Relaxed surfaces of W2B (I4/mcm)

Miller indices refer to the conventional cell with roughly a = 5.6 Å, c = 4.7 Å. A slab's termination, or an adsorbate's site, needn't be the most stable one. Unless it was free, the lattice is the bulk crystal's, which may come from another functional.

A (211) slab (8 B and 16 W atoms), relaxed in RPBE:
24
Lattice="4.6345 0 0 -0.8994 7.3272 0 0 0 22.5182" pbc="T T F"
B 1.846 4.71 7.557
W 0.552 0.941 7.785
B 0.799 3.283 7.864
W -0.455 5.196 7.904
W 3.028 2.702 8.021
W 1.944 6.922 8.243
B 3.922 1.183 9.692
W 1.783 4.68 9.88
W 1.617 1.67 10.067
W -0.425 6.478 10.167
W 4.104 3.472 10.464
B 1.931 6.987 10.597
B 0.56 5.044 11.921
W 3.92 1.232 12.054
W 2.915 5.553 12.351
W 1.773 3.034 12.451
W 1.606 0.023 12.638
B 4.102 3.521 12.826
W 0.547 5.109 14.275
W 0.362 2.002 14.497
W 2.945 6.836 14.615
B 2.591 1.421 14.654
W 2.838 3.763 14.733
B 0.644 7.321 14.962

A (211) slab with CO added as an adsorbate (16 B, 1 C, 1 O and 32 W atoms), relaxed in RPBE with the first 24 atoms held:
50
Lattice="3.7351 7.3272 0 -5.5339 7.3272 0 0 0 22.5182" pbc="T T F"
B -2.788 4.71 6.307
B 1.846 4.71 6.307
W -4.982 8.268 6.535
W -0.348 8.268 6.535
B 0.799 3.283 6.614
B -0.101 10.61 6.614
W -0.455 5.196 6.654
W -1.355 12.523 6.654
W -1.607 2.702 6.771
W -2.506 10.029 6.771
W -2.691 6.922 6.993
W 1.944 6.922 6.993
B -0.713 1.183 8.442
B -1.612 8.511 8.442
W -2.851 4.68 8.63
W 1.783 4.68 8.63
W -3.917 8.997 8.817
W 0.718 8.997 8.817
W -0.425 6.478 8.917
W -1.324 13.805 8.917
W -0.53 3.472 9.214
W -1.43 10.799 9.214
B -2.704 6.987 9.347
B 1.931 6.987 9.347
B 0.562 5.034 10.667
B -0.348 12.363 10.677
W -0.727 1.228 10.762
W -1.622 8.571 10.809
W -1.715 5.554 11.099
W -2.621 12.868 11.112
W -3.762 10.358 11.237
W 0.879 10.369 11.2
W 0.708 7.347 11.385
W -3.944 7.351 11.377
B -0.513 3.532 11.579
B -1.433 10.879 11.583
W 0.562 5.158 13.009
B -2.898 8.754 13.03
W -0.332 12.456 13.033
W -0.519 9.36 13.224
W 2.97 6.849 13.344
W 0.385 2.078 13.381
W -1.675 6.83 13.366
B 1.721 8.761 13.375
W -1.782 3.786 13.48
W -2.657 11.107 13.631
B -3.982 7.33 13.673
B 0.652 7.346 13.706
C 1.213 2.965 14.946
O -3.439 10.791 15.673

A (211) slab with CO added as an adsorbate (16 B, 1 C, 1 O and 32 W atoms), relaxed in RPBE with the first 24 atoms held:
50
Lattice="3.7351 7.3272 0 -5.5339 7.3272 0 0 0 22.5182" pbc="T T F"
B -2.788 4.71 6.307
B 1.846 4.71 6.307
W -4.982 8.268 6.535
W -0.348 8.268 6.535
B 0.799 3.283 6.614
B -0.101 10.61 6.614
W -0.455 5.196 6.654
W -1.355 12.523 6.654
W -1.607 2.702 6.771
W -2.506 10.029 6.771
W -2.691 6.922 6.993
W 1.944 6.922 6.993
B -0.713 1.183 8.442
B -1.612 8.511 8.442
W -2.851 4.68 8.63
W 1.783 4.68 8.63
W -3.917 8.997 8.817
W 0.718 8.997 8.817
W -0.425 6.478 8.917
W -1.324 13.805 8.917
W -0.53 3.472 9.214
W -1.43 10.799 9.214
B -2.704 6.987 9.347
B 1.931 6.987 9.347
B 0.556 5.035 10.686
B -0.348 12.369 10.667
W -0.726 1.241 10.805
W -1.617 8.562 10.806
W -1.725 5.557 11.1
W -2.626 12.873 11.107
W -3.764 10.344 11.205
W 0.867 10.365 11.207
W 0.709 7.342 11.39
W -3.939 7.355 11.38
B -0.529 3.536 11.576
B -1.433 10.864 11.563
W 0.537 5.118 13.04
W -0.344 12.452 13.02
W 0.347 2.003 13.231
W -0.554 9.348 13.245
B -2.943 8.769 13.273
W -1.696 6.846 13.353
W 2.947 6.849 13.365
B 1.68 8.759 13.388
W -1.807 3.773 13.486
W -2.683 11.122 13.586
B -3.993 7.339 13.695
B 0.636 7.332 13.708
C -3.142 10.927 15.579
O -3.368 10.829 16.716

A (211) slab (16 B and 32 W atoms), relaxed in RPBE with the first 24 atoms held:
48
Lattice="3.7351 7.3272 0 -5.5339 7.3272 0 0 0 22.5182" pbc="T T F"
B -2.788 4.71 6.307
B 1.846 4.71 6.307
W -4.982 8.268 6.535
W -0.348 8.268 6.535
B 0.799 3.283 6.614
B -0.101 10.61 6.614
W -0.455 5.196 6.654
W -1.355 12.523 6.654
W -1.607 2.702 6.771
W -2.506 10.029 6.771
W -2.691 6.922 6.993
W 1.944 6.922 6.993
B -0.713 1.183 8.442
B -1.612 8.511 8.442
W -2.851 4.68 8.63
W 1.783 4.68 8.63
W -3.917 8.997 8.817
W 0.718 8.997 8.817
W -0.425 6.478 8.917
W -1.324 13.805 8.917
W -0.53 3.472 9.214
W -1.43 10.799 9.214
B -2.704 6.987 9.347
B 1.931 6.987 9.347
B 0.558 5.044 10.672
B -0.342 12.372 10.671
W -0.716 1.233 10.805
W -1.617 8.561 10.805
W -1.722 5.555 11.102
W -2.621 12.881 11.104
W -3.763 10.36 11.201
W 0.873 10.36 11.199
W 0.704 7.349 11.386
W -3.929 7.35 11.387
B -0.535 3.522 11.575
B -1.434 10.849 11.577
W 0.544 5.109 13.028
W -0.353 12.437 13.028
W 0.36 2.006 13.247
W -0.541 9.332 13.245
W -1.69 6.836 13.365
W 2.944 6.835 13.364
B -2.943 8.748 13.4
B 1.692 8.75 13.386
W -1.796 3.765 13.486
W -2.696 11.092 13.487
B -3.993 7.322 13.711
B 0.642 7.321 13.708
